Relaxed structures: P31c Si3N4(10-10) on R-3m RbLaO2(10-14)

2 cells of Si3N4(10-10) on 3 of RbLaO2(10-14), with [1-210] along [20-2-1]; the film is strained by +0.5% and −0.5% in the plane and +0.0% along its normal. The learned potential PET-MAD placed the film on the substrate, for up to three pairs of terminations. DFT then relaxed up to 6 Å on each side of the interface, with the rest of the substrate held and the rest of the film rigid, and the same atoms of each slab alone.

The interface (21 La, 96 N, 42 O, 21 Rb and 72 Si atoms), relaxed in r2SCAN+rVV10:
252
Lattice="0 7.7844 0 -11.1671 0 0 0 0 51.2" pbc="T T F"
Rb -11.164 4.903 6.831
Rb -7.441 4.903 6.831
Rb -3.719 4.903 6.831
O -9.307 7.276 7.033
O -5.585 7.276 7.033
O -1.862 7.276 7.033
La -7.446 0.943 7.148
La -3.724 0.943 7.148
La -0.002 0.943 7.148
O -9.306 2.611 7.331
O -5.584 2.611 7.331
O -1.861 2.611 7.331
O -11.164 1.218 9.473
O -7.442 1.218 9.473
O -3.72 1.218 9.473
La -9.309 2.841 9.699
La -5.586 2.841 9.699
La -1.864 2.841 9.699
Rb -9.303 6.656 9.767
Rb -5.58 6.656 9.767
Rb -1.858 6.656 9.767
O -7.444 4.396 9.978
O -3.722 4.396 9.978
O 0 4.396 9.978
O -9.306 2.97 12.19
O -5.583 2.97 12.19
O -1.861 2.97 12.19
Rb -7.445 0.664 12.428
Rb -3.722 0.664 12.428
Rb 0 0.664 12.428
La -7.445 4.557 12.428
La -3.722 4.557 12.428
La 0 4.557 12.428
O -9.306 6.144 12.666
O -5.583 6.144 12.666
O -1.861 6.144 12.666
O -7.445 4.75 14.878
O -3.722 4.75 14.878
O 0 4.75 14.878
Rb -9.306 2.445 15.116
Rb -5.583 2.445 15.116
Rb -1.861 2.445 15.116
La -9.306 6.337 15.116
La -5.583 6.337 15.116
La -1.861 6.337 15.116
O -7.445 0.139 15.354
O -3.722 0.139 15.354
O 0 0.139 15.354
O -9.306 6.53 17.566
O -5.583 6.53 17.566
O -1.861 6.53 17.566
La -7.445 0.332 17.803
La -3.722 0.332 17.803
La 0 0.332 17.803
Rb -7.445 4.224 17.803
Rb -3.722 4.224 17.803
Rb 0 4.224 17.803
O -9.306 1.919 18.041
O -5.583 1.919 18.041
O -1.861 1.919 18.041
O -7.468 0.49 20.226
O -3.688 0.483 20.237
O -0.002 0.487 20.227
Rb -5.576 5.945 20.217
Rb -9.321 5.952 20.418
La -9.282 2.004 20.519
La -1.882 2.02 20.507
La -5.582 2.085 20.548
Rb -1.828 5.919 20.45
O -7.547 3.609 20.726
O -3.626 3.589 20.77
O 0.001 3.435 20.993
O -5.581 5.474 22.694
O -5.629 2.481 22.795
O -9.361 5.322 22.968
O -1.84 5.284 23.035
La -7.341 4.125 23.11
La -3.885 4.085 23.221
Rb -3.837 7.508 23.245
La -11.16 4.095 23.358
Rb -7.113 7.612 23.487
O -8.756 2.076 23.585
O -2.38 2.01 23.692
Rb -11.123 7.549 23.669
Si -8.649 1.975 25.198
Si -2.796 1.918 25.256
N -4.496 2.273 25.662
N -5.311 4.981 25.7
N -10.239 2.287 25.797
N -10.92 4.997 25.835
N -7.333 2.807 25.942
N -3.039 0.32 25.99
N -8.692 0.362 25.967
N -1.719 2.844 26.152
Si -5.657 3.438 26.158
N -5.897 7.562 26.319
Si -0.119 3.492 26.376
N -0.319 7.557 26.439
Si -4.599 0.814 26.614
Si -10.213 0.814 26.715
Si -5.67 5.936 27.06
Si -7.443 7.703 27.084
Si -0.097 5.956 27.175
Si -1.866 7.687 27.164
Si -7.467 2.765 27.72
N -7.343 6.102 27.744
N -1.763 6.103 27.837
Si -1.885 2.771 27.874
N -5.931 3.49 27.932
N -0.362 3.537 28.124
N -7.455 1.152 28.301
N -4.595 1.182 28.307
N -8.788 3.647 28.307
N -1.878 1.145 28.364
N -10.165 1.197 28.379
N -3.232 3.653 28.353
N -10.042 6.208 28.434
N -4.486 6.197 28.383
Si -8.549 5.322 28.732
Si -4.649 2.815 28.85
Si -3.002 5.32 28.757
Si -10.195 2.829 28.9
Si -10.199 7.635 29.422
Si -4.631 7.631 29.375
Si -7.428 0.849 29.988
Si -1.856 0.831 30.026
N -8.807 7.718 30.431
N -6.013 7.726 30.403
N -3.246 7.704 30.418
N -0.433 7.717 30.42
N -8.288 5.085 30.462
N -2.719 5.086 30.477
N -10.125 2.908 30.607
N -4.561 2.906 30.577
N -7.325 2.34 30.894
N -1.742 2.34 30.894
Si -8.588 3.499 31.161
Si -3.005 3.499 31.161
Si -8.59 6.424 31.541
Si -3.006 6.424 31.541
Si -5.797 2.53 31.718
Si -0.214 2.53 31.718
Si -5.798 7.39 32.096
Si -0.215 7.39 32.096
N -10.119 6.232 32.363
N -4.535 6.232 32.363
N -11.046 1.177 32.747
N -5.463 1.177 32.747
N -7.324 6.771 32.673
N -1.741 6.771 32.673
N -8.818 3.861 32.846
N -3.235 3.861 32.846
N -6.026 3.815 32.87
N -0.443 3.815 32.87
Si -10.236 4.76 33.28
Si -4.652 4.76 33.28
Si -7.443 3.748 33.866
Si -1.86 3.748 33.866
Si -5.801 1.397 34.431
Si -0.217 1.397 34.431
Si -7.444 6.705 34.404
Si -1.86 6.705 34.404
N -7.327 2.211 34.673
N -1.743 2.211 34.673
N -10.233 5.072 34.982
N -7.442 5.072 34.982
N -4.65 5.072 34.982
N -1.858 5.072 34.982
N -8.82 7.537 35.005
N -6.028 7.538 34.961
N -3.236 7.537 35.005
N -0.444 7.538 34.961
N -10.12 2.212 35.294
N -4.536 2.212 35.294
Si -8.593 1.397 35.534
Si -3.009 1.397 35.534
Si -10.236 6.705 35.562
Si -4.652 6.705 35.562
Si -10.235 3.749 36.1
Si -4.652 3.749 36.1
Si -7.445 4.76 36.684
Si -1.861 4.76 36.684
N -8.819 3.817 37.097
N -3.235 3.817 37.097
N -6.029 3.858 37.117
N -0.446 3.858 37.117
N -8.255 1.178 37.218
N -2.672 1.178 37.218
N -10.116 6.771 37.292
N -4.532 6.771 37.292
N -7.325 6.232 37.601
N -1.742 6.232 37.601
Si -8.588 7.391 37.868
Si -3.005 7.391 37.868
Si -8.59 2.531 38.248
Si -3.006 2.531 38.248
Si -5.797 6.423 38.425
Si -0.214 6.423 38.425
Si -5.798 3.498 38.802
Si -0.215 3.498 38.802
N -10.119 2.339 39.07
N -4.535 2.339 39.07
N -7.324 2.879 39.38
N -1.741 2.879 39.38
N -11.046 5.069 39.454
N -5.463 5.069 39.454
N -8.805 7.725 39.545
N -6.024 7.713 39.525
N -3.221 7.725 39.545
N -0.44 7.713 39.525
Si -10.224 0.84 39.943
Si -4.641 0.84 39.943
Si -7.41 7.624 40.551
Si -1.827 7.624 40.551
Si -7.395 2.793 41.098
Si -1.811 2.793 41.098
Si -5.767 5.301 41.185
Si -0.183 5.301 41.185
N -7.263 6.179 41.494
N -1.679 6.179 41.494
N -10.242 1.137 41.621
N -4.659 1.137 41.621
N -7.38 1.163 41.632
N -1.797 1.163 41.632
N -5.967 3.621 41.621
N -0.383 3.621 41.621
N -8.68 3.493 41.962
N -3.096 3.493 41.962
Si -10.185 2.762 42.115
Si -4.601 2.762 42.115
N -10.128 6.07 42.122
N -4.544 6.07 42.122
Si -8.443 5.928 42.818
Si -2.859 5.928 42.818
Si -10.239 7.639 42.793
Si -4.655 7.639 42.793
Si -7.479 0.752 43.303
Si -1.896 0.752 43.303
N -8.736 7.524 43.56
N -3.153 7.524 43.56
Si -8.423 3.533 43.774
Si -2.84 3.533 43.774
N -5.884 0.318 43.919
N -0.301 0.318 43.919
N -10.055 2.819 43.93
N -4.472 2.819 43.93
N -7.974 5.028 44.123
N -2.39 5.028 44.123
N -7.397 2.239 44.267
N -1.813 2.239 44.267
Si -5.758 1.934 44.411
Si -0.175 1.934 44.411

The strained slab of P31c Si3N4(10-10) alone (96 N and 72 Si atoms), relaxed in r2SCAN+rVV10:
168
Lattice="0 7.7844 0 -11.1671 0 0 0 0 32" pbc="T T F"
Si -8.555 1.951 6.556
Si -2.972 1.95 6.557
N -10.189 2.255 6.708
N -4.605 2.255 6.708
N -10.788 5.036 6.833
N -5.205 5.036 6.833
N -7.271 2.833 7.032
N -1.688 2.832 7.032
N -8.679 0.335 7.056
N -3.095 0.335 7.057
Si -5.646 3.538 7.199
Si -0.062 3.538 7.199
N -5.948 7.534 7.406
N -0.364 7.534 7.406
Si -10.274 0.765 7.667
Si -4.69 0.765 7.667
Si -5.658 5.937 8.143
Si -0.074 5.937 8.143
Si -7.45 7.651 8.176
Si -1.866 7.651 8.177
Si -7.408 2.763 8.85
Si -1.824 2.763 8.85
N -7.337 6.078 8.845
N -1.753 6.078 8.845
N -5.895 3.493 9.005
N -0.311 3.493 9.005
N -10.174 1.172 9.343
N -4.59 1.172 9.343
N -8.765 3.628 9.348
N -3.182 3.628 9.348
N -7.451 1.14 9.36
N -1.868 1.14 9.36
N -10.053 6.193 9.456
N -4.47 6.193 9.456
Si -8.568 5.308 9.77
Si -2.984 5.308 9.77
Si -10.189 2.802 9.878
Si -4.606 2.802 9.878
Si -10.199 7.627 10.421
Si -4.616 7.627 10.421
Si -7.428 0.834 11.034
Si -1.845 0.834 11.034
N -6.007 7.722 11.434
N -0.424 7.722 11.434
N -8.29 5.077 11.493
N -2.707 5.077 11.493
N -8.814 7.713 11.452
N -3.23 7.713 11.452
N -10.126 2.899 11.601
N -4.542 2.899 11.601
N -7.317 2.336 11.912
N -1.733 2.336 11.912
Si -8.58 3.495 12.179
Si -2.996 3.495 12.179
Si -8.582 6.419 12.559
Si -2.998 6.419 12.559
Si -5.789 2.526 12.736
Si -0.205 2.526 12.736
Si -5.79 7.386 13.114
Si -0.206 7.386 13.114
N -10.11 6.227 13.382
N -4.527 6.227 13.382
N -7.316 6.766 13.691
N -1.732 6.766 13.691
N -11.038 1.173 13.766
N -5.455 1.173 13.766
N -6.018 3.811 13.888
N -0.434 3.811 13.888
N -8.81 3.857 13.864
N -3.226 3.857 13.864
Si -10.227 4.755 14.299
Si -4.644 4.755 14.299
Si -7.435 3.744 14.884
Si -1.851 3.744 14.884
Si -5.793 1.393 15.449
Si -0.209 1.393 15.449
Si -7.435 6.701 15.422
Si -1.852 6.701 15.422
N -7.318 2.207 15.691
N -1.735 2.207 15.691
N -10.225 5.068 16.001
N -7.434 5.068 16
N -4.642 5.068 16.001
N -1.85 5.068 16
N -8.811 7.533 16.023
N -6.019 7.533 15.979
N -3.228 7.533 16.023
N -0.436 7.533 15.979
N -10.111 2.207 16.312
N -4.528 2.207 16.312
Si -8.584 1.393 16.552
Si -3.001 1.393 16.552
Si -10.227 6.701 16.58
Si -4.644 6.701 16.58
Si -10.227 3.744 17.118
Si -4.643 3.744 17.118
Si -7.436 4.756 17.702
Si -1.853 4.756 17.702
N -8.81 3.813 18.115
N -3.227 3.813 18.115
N -6.021 3.854 18.135
N -0.437 3.854 18.135
N -8.247 1.174 18.236
N -2.663 1.174 18.236
N -10.107 6.767 18.311
N -4.524 6.767 18.311
N -7.317 6.228 18.619
N -1.733 6.228 18.619
Si -8.58 7.387 18.886
Si -2.996 7.387 18.886
Si -8.582 2.527 19.266
Si -2.998 2.527 19.266
Si -5.789 6.418 19.443
Si -0.205 6.418 19.443
Si -5.79 3.494 19.821
Si -0.206 3.494 19.821
N -10.11 2.335 20.088
N -4.527 2.335 20.088
N -7.316 2.874 20.398
N -1.732 2.874 20.398
N -11.038 5.065 20.473
N -5.455 5.065 20.473
N -6.016 7.709 20.544
N -0.432 7.709 20.544
N -8.796 7.721 20.564
N -3.213 7.721 20.564
Si -10.216 0.836 20.961
Si -4.632 0.836 20.961
Si -7.402 7.62 21.569
Si -1.819 7.62 21.569
Si -7.387 2.788 22.117
Si -1.803 2.788 22.117
Si -5.759 5.297 22.203
Si -0.175 5.297 22.203
N -7.254 6.175 22.512
N -1.671 6.175 22.512
N -10.234 1.133 22.639
N -4.65 1.133 22.639
N -7.372 1.159 22.65
N -1.788 1.159 22.65
N -5.958 3.617 22.639
N -0.375 3.617 22.639
N -8.671 3.489 22.98
N -3.087 3.489 22.98
Si -10.176 2.758 23.133
Si -4.593 2.758 23.133
N -10.12 6.066 23.14
N -4.536 6.066 23.14
Si -8.434 5.924 23.837
Si -2.851 5.924 23.837
Si -10.23 7.634 23.811
Si -4.646 7.634 23.811
Si -7.471 0.748 24.321
Si -1.887 0.748 24.321
N -8.728 7.52 24.579
N -3.144 7.52 24.579
Si -8.415 3.529 24.792
Si -2.831 3.529 24.792
N -5.876 0.313 24.938
N -0.292 0.313 24.938
N -10.047 2.815 24.948
N -4.463 2.815 24.948
N -7.965 5.023 25.141
N -2.382 5.023 25.141
N -7.389 2.235 25.285
N -1.805 2.235 25.285
Si -5.75 1.929 25.43
Si -0.166 1.929 25.43
